Relaxed crystal structures

TiVO4 (I41md), relaxed in r2SCAN+U:
{"group": "I4_1md", "cell": {"a": 6.401, "c": 5.936}, "sites": [["Ti", "4a", 0, 0, 0], ["V", "4a", 0, 0, 0.5039], ["O", "8b", 0, 0.2954, 0.5018], ["O", "8b", 0, 0.3047, 1.0034]]}

Sc2VO4 (C2/m), relaxed in r2SCAN+U:
{"group": "C2/m", "cell": {"a": 9.956, "b": 3.113, "c": 5.486, "beta": 104.58}, "sites": [["V", "2a", 0, 0, 0], ["Sc", "4i", 0.2251, 0, 0.7307], ["O", "4i", 0.373, 0, 0.1066], ["O", "4i", 0.1511, 0, 0.3468]]}
